Relaxed structures: Pm-3m VRh3(110) on Fm-3m TaN(100)

3 cells of VRh3(110) on 6 of TaN(100), with [1-11] along [011]; the film is strained by +0.8% and −4.9% in the plane and +1.5% along its normal. The learned potential PET-MAD placed the film on the substrate, for up to three pairs of terminations. DFT then relaxed up to 6 Å on each side of the interface, with the rest of the substrate held and the rest of the film rigid, and the same atoms of each slab alone.

The interface (36 N, 45 Rh, 36 Ta and 15 V atoms), relaxed in r2SCAN+rVV10:
132
Lattice="6.2063 0 0 0 9.3095 0 0 0 40.32" pbc="T T F"
N 2.826 3.003 7.264
N 5.929 3.003 7.264
N 2.826 6.106 7.264
N 5.929 6.106 7.264
N 2.826 9.209 7.264
N 5.929 9.209 7.264
Ta 1.272 1.448 7.625
Ta 4.376 1.448 7.625
Ta 1.272 4.551 7.625
Ta 4.376 4.551 7.625
Ta 1.272 7.654 7.625
Ta 4.376 7.654 7.625
Ta 2.865 3.025 9.551
Ta 5.969 3.025 9.551
Ta 2.865 6.128 9.551
Ta 5.969 6.128 9.551
Ta 2.865 9.231 9.551
Ta 5.969 9.231 9.551
N 1.314 1.476 9.802
N 4.418 1.476 9.802
N 1.314 4.58 9.802
N 4.418 4.58 9.802
N 1.314 7.683 9.802
N 4.418 7.683 9.802
N 2.802 3.011 11.805
N 5.905 3.011 11.805
N 2.802 6.114 11.805
N 5.905 6.114 11.805
N 2.802 9.217 11.805
N 5.905 9.217 11.805
Ta 1.259 1.462 12.017
Ta 4.362 1.462 12.017
Ta 1.259 4.565 12.017
Ta 4.362 4.565 12.017
Ta 1.259 7.668 12.017
Ta 4.362 7.668 12.017
Ta 6.103 3.077 14.047
Ta 6.115 6.012 14.018
Ta 2.825 6.279 14.029
Ta 5.73 9.277 14.027
Ta 2.774 2.906 14.054
N 4.369 4.574 14.095
N 1.188 7.813 14.12
N 1.24 1.297 14.2
N 4.451 1.643 14.217
N 1.545 4.597 14.224
N 4.57 7.491 14.165
Ta 2.911 9.193 14.231
N 5.916 2.84 16.243
Ta 1.423 1.525 16.347
N 2.907 3.083 16.275
Ta 4.627 4.547 16.261
N 2.888 6.089 16.308
N 5.953 6.171 16.251
Ta 1.296 7.577 16.257
Ta 4.308 7.799 16.266
N 5.93 9.228 16.288
Ta 4.245 1.376 16.417
Ta 1.252 4.51 16.405
N 2.707 9.164 16.623
N 4.529 4.615 18.294
N 1.113 7.593 18.312
N 1.124 1.289 18.432
N 4.359 7.63 18.389
N 4.403 1.586 18.507
Ta 6.169 3.126 18.46
N 1.357 4.683 18.511
Ta 2.855 6.1 18.67
Ta 5.744 9.175 18.779
Ta 2.569 9.06 18.993
Ta 5.977 6.136 19.206
Ta 3.499 3.239 19.657
Rh 1.6 1.836 20.444
Rh 3.985 0.7 20.969
Rh 5.981 3.731 21.006
Rh 4.031 5.408 21.005
Rh 1.962 6.898 20.977
Rh 6.173 8.502 21.038
V 6.137 6.079 22.115
V 4.021 2.984 22.246
V 2.03 9.125 22.224
Rh 1.939 4.476 22.257
Rh 6.104 1.481 22.393
Rh 4.094 7.668 22.353
Rh 1.979 6.846 23.632
Rh 4.059 0.669 23.669
Rh 1.986 2.222 23.658
Rh 6.128 3.758 23.713
Rh 4.05 5.319 23.665
Rh 6.124 8.439 23.733
V 6.13 1.427 24.944
V 1.996 4.526 24.912
V 4.053 7.631 24.921
Rh 4.052 2.989 25.036
Rh 6.125 6.091 25.023
Rh 1.997 9.188 25.006
Rh 4.062 0.654 26.343
Rh 1.993 2.206 26.343
Rh 6.13 3.758 26.343
Rh 4.062 5.309 26.343
Rh 1.993 6.861 26.343
Rh 6.13 8.412 26.343
Rh 6.13 1.43 27.695
V 4.062 2.982 27.695
Rh 1.993 4.534 27.695
V 6.13 6.085 27.695
Rh 4.062 7.637 27.695
V 1.993 9.188 27.695
Rh 4.06 0.654 29.038
Rh 1.991 2.208 29.038
Rh 6.129 3.757 29.038
Rh 4.06 5.311 29.038
Rh 1.991 6.86 29.038
Rh 6.129 8.414 29.038
V 6.128 1.431 30.389
Rh 4.059 2.982 30.397
V 1.991 4.535 30.389
Rh 6.128 6.085 30.397
V 4.059 7.638 30.389
Rh 1.99 9.189 30.397
Rh 4.053 0.656 31.791
Rh 1.992 2.208 31.789
Rh 6.122 3.76 31.791
Rh 4.061 5.312 31.789
Rh 1.985 6.863 31.791
Rh 6.13 8.415 31.789
V 4.06 2.983 32.858
V 6.128 6.086 32.858
V 1.991 9.19 32.858
Rh 6.128 1.43 33.026
Rh 1.99 4.533 33.026
Rh 4.059 7.636 33.026

The strained slab of Pm-3m VRh3(110) alone (45 Rh and 15 V atoms), relaxed in r2SCAN+rVV10:
60
Lattice="6.2063 0 0 0 9.3095 0 0 0 25.6" pbc="T T F"
Rh 3.99 0.629 6.81
Rh 2.044 2.229 6.81
Rh 6.058 3.732 6.81
Rh 4.113 5.332 6.81
Rh 1.921 6.835 6.81
Rh 6.182 8.435 6.81
V 4.052 2.982 7.995
V 6.12 6.085 7.995
V 1.983 9.189 7.995
Rh 6.12 1.429 8.118
Rh 1.982 4.532 8.118
Rh 4.051 7.635 8.118
Rh 4.051 0.654 9.433
Rh 1.983 2.204 9.433
Rh 6.12 3.757 9.433
Rh 4.052 5.307 9.433
Rh 1.982 6.86 9.433
Rh 6.121 8.41 9.433
V 6.12 1.43 10.731
V 1.983 4.533 10.731
V 4.051 7.636 10.731
Rh 4.051 2.981 10.78
Rh 6.12 6.084 10.78
Rh 1.982 9.187 10.78
Rh 4.051 0.653 12.1
Rh 1.982 2.205 12.1
Rh 6.12 3.756 12.1
Rh 4.051 5.308 12.1
Rh 1.982 6.86 12.1
Rh 6.12 8.411 12.1
Rh 6.12 1.429 13.453
V 4.051 2.981 13.453
Rh 1.982 4.532 13.453
V 6.12 6.084 13.453
Rh 4.051 7.635 13.453
V 1.982 9.187 13.453
Rh 4.05 0.653 14.795
Rh 1.981 2.206 14.795
Rh 6.119 3.756 14.795
Rh 4.05 5.31 14.795
Rh 1.981 6.859 14.795
Rh 6.119 8.413 14.795
V 6.118 1.43 16.146
V 1.98 4.534 16.146
V 4.049 7.637 16.146
Rh 4.049 2.981 16.154
Rh 6.118 6.084 16.154
Rh 1.98 9.187 16.154
Rh 4.043 0.655 17.549
Rh 1.982 2.207 17.546
Rh 6.112 3.759 17.549
Rh 4.051 5.31 17.546
Rh 1.974 6.862 17.549
Rh 6.12 8.414 17.546
V 4.049 2.982 18.616
V 6.118 6.085 18.616
V 1.98 9.188 18.616
Rh 6.117 1.429 18.783
Rh 1.98 4.532 18.783
Rh 4.049 7.635 18.783

The interface (36 N, 45 Rh, 36 Ta and 15 V atoms), relaxed in r2SCAN+rVV10:
132
Lattice="6.2063 0 0 0 9.3095 0 0 0 40.32" pbc="T T F"
N 2.826 3.003 7.026
N 5.929 3.003 7.026
N 2.826 6.106 7.026
N 5.929 6.106 7.026
N 2.826 9.209 7.026
N 5.929 9.209 7.026
Ta 1.272 1.448 7.387
Ta 4.376 1.448 7.387
Ta 1.272 4.551 7.387
Ta 4.376 4.551 7.387
Ta 1.272 7.654 7.387
Ta 4.376 7.654 7.387
Ta 2.865 3.025 9.312
Ta 5.969 3.025 9.312
Ta 2.865 6.128 9.312
Ta 5.969 6.128 9.312
Ta 2.865 9.231 9.312
Ta 5.969 9.231 9.312
N 1.314 1.476 9.563
N 4.418 1.476 9.563
N 1.314 4.58 9.563
N 4.418 4.58 9.563
N 1.314 7.683 9.563
N 4.418 7.683 9.563
N 2.802 3.011 11.567
N 5.905 3.011 11.567
N 2.802 6.114 11.567
N 5.905 6.114 11.567
N 2.802 9.217 11.567
N 5.905 9.217 11.567
Ta 1.259 1.462 11.778
Ta 4.362 1.462 11.778
Ta 1.259 4.565 11.778
Ta 4.362 4.565 11.778
Ta 1.259 7.668 11.778
Ta 4.362 7.668 11.778
Ta 2.758 2.885 13.835
Ta 6.091 3.133 13.821
Ta 6.106 5.974 13.812
Ta 2.836 6.341 13.823
Ta 5.691 9.227 13.811
N 1.183 1.309 13.915
N 4.499 1.691 13.911
N 1.645 4.623 13.932
N 4.338 4.581 13.86
N 4.641 7.409 13.93
N 1.151 7.799 13.88
Ta 2.848 9.225 13.876
Ta 4.29 1.259 15.998
N 5.749 2.947 16.019
Ta 4.515 4.625 16.018
N 2.866 6.064 16.016
Ta 1.357 7.579 16
Ta 4.283 7.798 16.044
N 5.947 9.213 15.982
Ta 1.159 1.605 16.095
N 2.876 3.031 16.106
Ta 1.202 4.484 16.06
N 5.94 6.185 16.102
N 2.622 9.264 16.185
N 1.394 4.729 18.147
N 4.388 4.714 18.144
N 1.47 7.459 18.108
N 4.366 7.684 18.137
N 4.289 1.369 18.193
N 1.202 1.513 18.155
Ta 5.764 2.91 18.215
Ta 2.855 3.157 18.333
Ta 2.546 0.003 18.374
Ta 6.001 6.091 18.577
Ta 3.017 6.133 18.936
Ta 5.168 9.119 19.546
Rh 0.975 3.926 20.101
Rh 1.166 7.925 20.106
Rh 3.694 1.808 20.248
Rh 5.047 6.798 20.926
Rh 3.378 4.497 21.124
Rh 1.246 1.168 21.263
V 3.22 8.626 21.354
V 5.471 2.78 21.506
V 1.216 5.868 21.536
Rh 5.218 0.32 22.295
Rh 1.302 3.552 22.644
Rh 1.106 8.145 22.694
Rh 3.267 1.974 22.762
Rh 5.319 4.964 22.784
Rh 3.287 6.578 22.76
V 1.214 1.135 23.971
Rh 5.417 2.621 24.025
Rh 3.288 8.921 24.004
V 3.288 4.189 24.121
Rh 1.193 5.82 24.088
V 5.35 7.387 24.11
Rh 5.353 0.338 25.391
Rh 3.311 1.906 25.409
Rh 1.233 3.464 25.416
Rh 5.362 4.995 25.421
Rh 3.293 6.575 25.417
Rh 1.232 8.15 25.411
Rh 1.23 1.134 26.759
V 5.367 2.686 26.759
Rh 3.298 4.238 26.759
V 1.23 5.789 26.759
Rh 5.367 7.341 26.759
V 3.298 8.892 26.759
Rh 5.366 0.362 28.088
Rh 3.294 1.908 28.086
Rh 1.228 3.465 28.088
Rh 5.362 5.011 28.086
Rh 3.297 6.568 28.088
Rh 1.225 8.114 28.086
Rh 5.367 2.682 29.42
Rh 1.229 5.785 29.42
Rh 3.298 8.888 29.42
V 1.226 1.138 29.498
V 3.295 4.241 29.498
V 5.364 7.344 29.498
Rh 5.385 0.351 30.775
Rh 3.283 1.916 30.758
Rh 1.248 3.454 30.775
Rh 5.351 5.019 30.758
Rh 3.317 6.558 30.775
Rh 1.214 8.123 30.758
V 5.438 2.652 32.033
V 1.301 5.755 32.033
V 3.369 8.858 32.033
Rh 1.233 1.135 32.14
Rh 3.301 4.238 32.14
Rh 5.37 7.341 32.14
Rh 3.799 1.544 33.276
Rh 5.868 4.647 33.276
Rh 1.73 7.75 33.276

The strained slab of Pm-3m VRh3(110) alone (45 Rh and 15 V atoms), relaxed in r2SCAN+rVV10:
60
Lattice="6.2063 0 0 0 9.3095 0 0 0 26.88" pbc="T T F"
Rh 3.681 1.658 6.899
Rh 0.905 3.554 6.904
Rh 2.572 7.077 7.025
Rh 1.284 1.069 8.07
Rh 3.307 4.178 8.052
Rh 5.382 7.219 8.094
V 5.394 2.609 8.181
V 1.2 5.599 8.2
V 3.382 8.925 8.188
Rh 5.412 0.281 9.363
Rh 5.387 4.887 9.373
Rh 1.265 8.032 9.361
Rh 3.304 1.822 9.492
Rh 1.297 3.392 9.489
Rh 3.359 6.444 9.469
V 5.403 7.264 10.717
V 1.267 1.025 10.751
Rh 5.403 2.591 10.783
V 3.321 4.169 10.765
Rh 1.242 5.725 10.774
Rh 3.335 8.799 10.765
Rh 5.396 0.26 12.123
Rh 3.331 1.81 12.136
Rh 1.264 3.378 12.136
Rh 5.402 4.926 12.125
Rh 3.328 6.476 12.126
Rh 1.265 8.037 12.109
Rh 1.258 1.05 13.464
V 5.396 2.602 13.464
Rh 3.327 4.154 13.464
V 1.258 5.705 13.464
Rh 5.396 7.257 13.464
V 3.327 8.808 13.464
Rh 5.394 0.278 14.793
Rh 3.322 1.824 14.791
Rh 1.256 3.381 14.793
Rh 5.391 4.927 14.791
Rh 3.325 6.484 14.793
Rh 1.253 8.03 14.791
Rh 5.395 2.598 16.125
Rh 1.258 5.701 16.125
Rh 3.326 8.804 16.125
V 1.255 1.054 16.203
V 3.323 4.157 16.203
V 5.392 7.26 16.203
Rh 5.414 0.267 17.48
Rh 3.311 1.832 17.462
Rh 1.276 3.37 17.48
Rh 5.38 4.935 17.462
Rh 3.345 6.473 17.48
Rh 1.242 8.039 17.462
V 5.466 2.568 18.738
V 1.329 5.671 18.738
V 3.398 8.774 18.738
Rh 1.261 1.05 18.844
Rh 3.33 4.154 18.844
Rh 5.399 7.257 18.844
Rh 3.827 1.46 19.98
Rh 5.896 4.563 19.98
Rh 1.759 7.666 19.98

The interface (36 N, 45 Rh, 36 Ta and 15 V atoms), relaxed in r2SCAN+rVV10:
132
Lattice="6.2063 0 0 0 9.3095 0 0 0 40.32" pbc="T T F"
N 2.826 3.003 7.375
N 5.929 3.003 7.375
N 2.826 6.106 7.375
N 5.929 6.106 7.375
N 2.826 9.209 7.375
N 5.929 9.209 7.375
Ta 1.272 1.448 7.736
Ta 4.376 1.448 7.736
Ta 1.272 4.551 7.736
Ta 4.376 4.551 7.736
Ta 1.272 7.654 7.736
Ta 4.376 7.654 7.736
Ta 2.865 3.025 9.661
Ta 5.969 3.025 9.661
Ta 2.865 6.128 9.661
Ta 5.969 6.128 9.661
Ta 2.865 9.231 9.661
Ta 5.969 9.231 9.661
N 1.314 1.476 9.912
N 4.418 1.476 9.912
N 1.314 4.58 9.912
N 4.418 4.58 9.912
N 1.314 7.683 9.912
N 4.418 7.683 9.912
N 2.802 3.011 11.916
N 5.905 3.011 11.916
N 2.802 6.114 11.916
N 5.905 6.114 11.916
N 2.802 9.217 11.916
N 5.905 9.217 11.916
Ta 1.259 1.462 12.127
Ta 4.362 1.462 12.127
Ta 1.259 4.565 12.127
Ta 4.362 4.565 12.127
Ta 1.259 7.668 12.127
Ta 4.362 7.668 12.127
Ta 2.901 9.23 14.144
N 1.033 1.747 14.244
Ta 2.839 2.809 14.191
Ta 5.754 3.163 14.15
N 1.327 4.555 14.202
N 3.993 4.574 14.225
Ta 5.765 5.964 14.161
Ta 2.825 6.321 14.21
N 4.534 7.773 14.246
Ta 0.006 9.211 14.184
N 4.543 1.351 14.255
N 1.029 7.379 14.293
Ta 1.353 1.352 16.325
Ta 4.458 4.55 16.32
Ta 0.999 4.56 16.282
Ta 4.22 1.368 16.378
N 5.862 2.883 16.362
N 2.757 3.045 16.4
N 5.841 6.267 16.409
Ta 1.373 7.804 16.39
Ta 4.167 7.797 16.354
N 5.893 9.219 16.431
N 2.765 6.091 16.466
N 2.78 9.263 17.107
N 1.198 4.541 18.33
N 4.386 4.469 18.404
N 1.175 1.561 18.467
N 1.184 7.631 18.537
N 4.333 7.668 18.568
N 4.411 1.536 18.668
Ta 2.823 2.988 18.7
Ta 5.831 6.048 18.707
Ta 2.738 5.998 18.772
Ta 5.777 9.244 18.762
Ta 2.749 0.013 19.192
Ta 5.96 3.087 19.183
V 1.41 7.429 20.518
V 4.2 1.803 20.842
Rh 4.2 6.921 20.757
Rh 2.118 3.755 20.924
Rh 0.277 0.36 21.024
V 0.06 5.242 21.168
Rh 6.196 2.843 22.003
Rh 2.16 1.436 22.249
Rh 4.201 4.491 22.202
Rh 4.182 9.121 22.232
Rh 2.177 5.989 22.277
Rh 6.183 7.527 22.435
Rh 4.228 2.152 23.585
V 2.116 3.563 23.622
V 4.193 6.724 23.564
Rh 2.125 8.327 23.642
V 0.017 0.569 23.655
Rh 0.098 5.148 23.659
Rh 4.217 9.075 24.949
Rh 2.16 1.335 24.955
Rh 0.077 2.86 24.96
Rh 4.211 4.424 24.955
Rh 2.145 5.99 24.971
Rh 0.087 7.508 25.023
Rh 0.076 0.539 26.302
V 4.213 2.091 26.302
Rh 2.144 3.642 26.302
V 0.076 5.194 26.302
Rh 4.213 6.746 26.302
V 2.144 8.297 26.302
Rh 2.144 1.315 27.655
Rh 0.076 2.867 27.655
Rh 4.213 4.418 27.655
Rh 2.144 5.97 27.655
Rh 0.076 7.521 27.655
Rh 4.213 9.073 27.655
V 0.076 0.541 29.024
Rh 4.213 2.091 28.968
V 2.144 3.644 29.024
Rh 0.075 5.194 28.968
V 4.213 6.747 29.024
Rh 2.144 8.298 28.968
Rh 2.14 1.313 30.314
Rh 0.077 2.867 30.312
Rh 4.209 4.416 30.314
Rh 2.146 5.97 30.312
Rh 0.071 7.519 30.314
Rh 4.215 9.073 30.312
Rh 0.073 0.54 31.631
Rh 2.141 3.643 31.631
Rh 4.21 6.746 31.631
V 4.212 2.094 31.752
V 0.074 5.197 31.752
V 2.143 8.3 31.752
Rh 2.195 1.333 32.936
Rh 0.025 2.844 32.938
Rh 4.263 4.436 32.936
Rh 2.094 5.947 32.938
Rh 0.126 7.539 32.936
Rh 4.163 9.05 32.938

The strained slab of Pm-3m VRh3(110) alone (45 Rh and 15 V atoms), relaxed in r2SCAN+rVV10:
60
Lattice="6.2063 0 0 0 9.3095 0 0 0 25.6" pbc="T T F"
Rh 0.084 0.59 6.8
Rh 2.152 3.693 6.799
Rh 4.221 6.796 6.8
V 4.221 2.142 7.005
V 0.083 5.245 7.005
V 2.152 8.349 7.005
Rh 2.147 1.358 8.004
Rh 0.087 2.926 8.002
Rh 4.216 4.461 8.004
Rh 2.156 6.029 8.003
Rh 0.079 7.564 8.004
Rh 4.225 9.133 8.003
Rh 4.221 2.142 9.418
Rh 0.083 5.245 9.418
Rh 2.152 8.348 9.418
V 0.083 0.591 9.462
V 2.152 3.694 9.462
V 4.221 6.797 9.462
Rh 2.159 1.372 10.801
Rh 0.077 2.911 10.801
Rh 4.227 4.475 10.801
Rh 2.146 6.015 10.801
Rh 0.09 7.579 10.801
Rh 4.215 9.118 10.801
Rh 0.084 0.59 12.148
V 4.221 2.142 12.148
Rh 2.152 3.693 12.148
V 0.084 5.245 12.148
Rh 4.221 6.796 12.148
V 2.152 8.348 12.148
Rh 2.152 1.366 13.501
Rh 0.084 2.917 13.501
Rh 4.221 4.469 13.501
Rh 2.152 6.021 13.501
Rh 0.084 7.572 13.501
Rh 4.221 9.124 13.501
Rh 4.221 2.142 14.814
Rh 0.083 5.245 14.814
Rh 2.152 8.348 14.814
V 0.083 0.591 14.87
V 2.152 3.695 14.87
V 4.221 6.798 14.87
Rh 2.148 1.364 16.16
Rh 0.085 2.918 16.158
Rh 4.217 4.467 16.16
Rh 2.154 6.021 16.158
Rh 0.079 7.57 16.16
Rh 4.223 9.124 16.158
Rh 0.081 0.59 17.477
Rh 2.149 3.694 17.477
Rh 4.218 6.797 17.477
V 4.22 2.145 17.598
V 0.082 5.248 17.598
V 2.151 8.351 17.598
Rh 2.202 1.383 18.782
Rh 0.033 2.895 18.784
Rh 4.271 4.487 18.782
Rh 2.102 5.998 18.784
Rh 0.134 7.59 18.782
Rh 4.171 9.101 18.784
